Crystal record: Ba2Al3InSe4Te4 (Pm)

This crystal was modelled from BaAl2Se2Te2 (Cccm; itself a constructed crystal) by replacing 25% of the Al by In in an ordered pattern.

Method
Structure relaxed by r2SCAN in a DFT program. Also run on that structure: the hybrid HSE06. Relaxed separately: PBEsol.

Computing times, on virtual CPUs of a shared AMD EPYC server
Method | k-points | One run
r2SCAN | 4×4×2 | 88 s on 2 CPUs
PBEsol | 4×4×2 | 1.7 min on 1 CPU
r2SCAN+D3(BJ)-ATM | 4×4×2 | 91 s on 2 CPUs
HSE06 | 3×3×1 | 69 s on 2 CPUs
One run is the wall time to compute the 14-atom cell from scratch, at fixed geometry with those k-points, plus any analysis of its bands, orbitals and charges, which differs between methods.

Spin-orbit coupling is left out of the properties listed below, though the crystal holds Te.

Structure
{"space_group": "Pm (No. 6)", "abc_angstrom": [6.655, 11.956, 6.792], "angles": [90, 119.02, 90], "sites": [["In", "1a", 0.2474, 0, 0.5128], ["Al", "1a", 0.7606, 0, 0.4861], ["Al", "1b", 0.7262, 0.5, 0.4921], ["Al", "1b", 0.2692, 0.5, 0.5102], ["Se", "2c", 0.977, 0.1628, 0.4927], ["Se", "2c", 0.4982, 0.3456, 0.5027], ["Te", "1a", 0.6989, 0, 0.8454], ["Te", "1a", 0.3391, 0, 0.1502], ["Te", "1b", 0.8386, 0.5, 0.1711], ["Te", "1b", 0.1574, 0.5, 0.8311], ["Ba", "2c", 0.0062, 0.252, 0.0051]]}

Properties
Band gap (eV): r2SCAN gives 2.20, HSE06 gives 2.62, PBEsol gives 1.75
Formation energy (eV/atom): r2SCAN gives −1.233, PBEsol gives −1.007
Volume per atom (Å³): r2SCAN gives 33.75, PBEsol gives 31.97
Mean static permittivity: r2SCAN gives 10.1, PBEsol gives 11.0

In r2SCAN the gap is indirect; the valence edge is mainly Te p and Se p.

Stability
At 0 K, r2SCAN finds no imaginary vibration at the zone centre. Its r2SCAN energy of mixing from BaAl2Se2Te2 and BaIn2Se2Te2 in the Cccm structure is +6 meV/atom.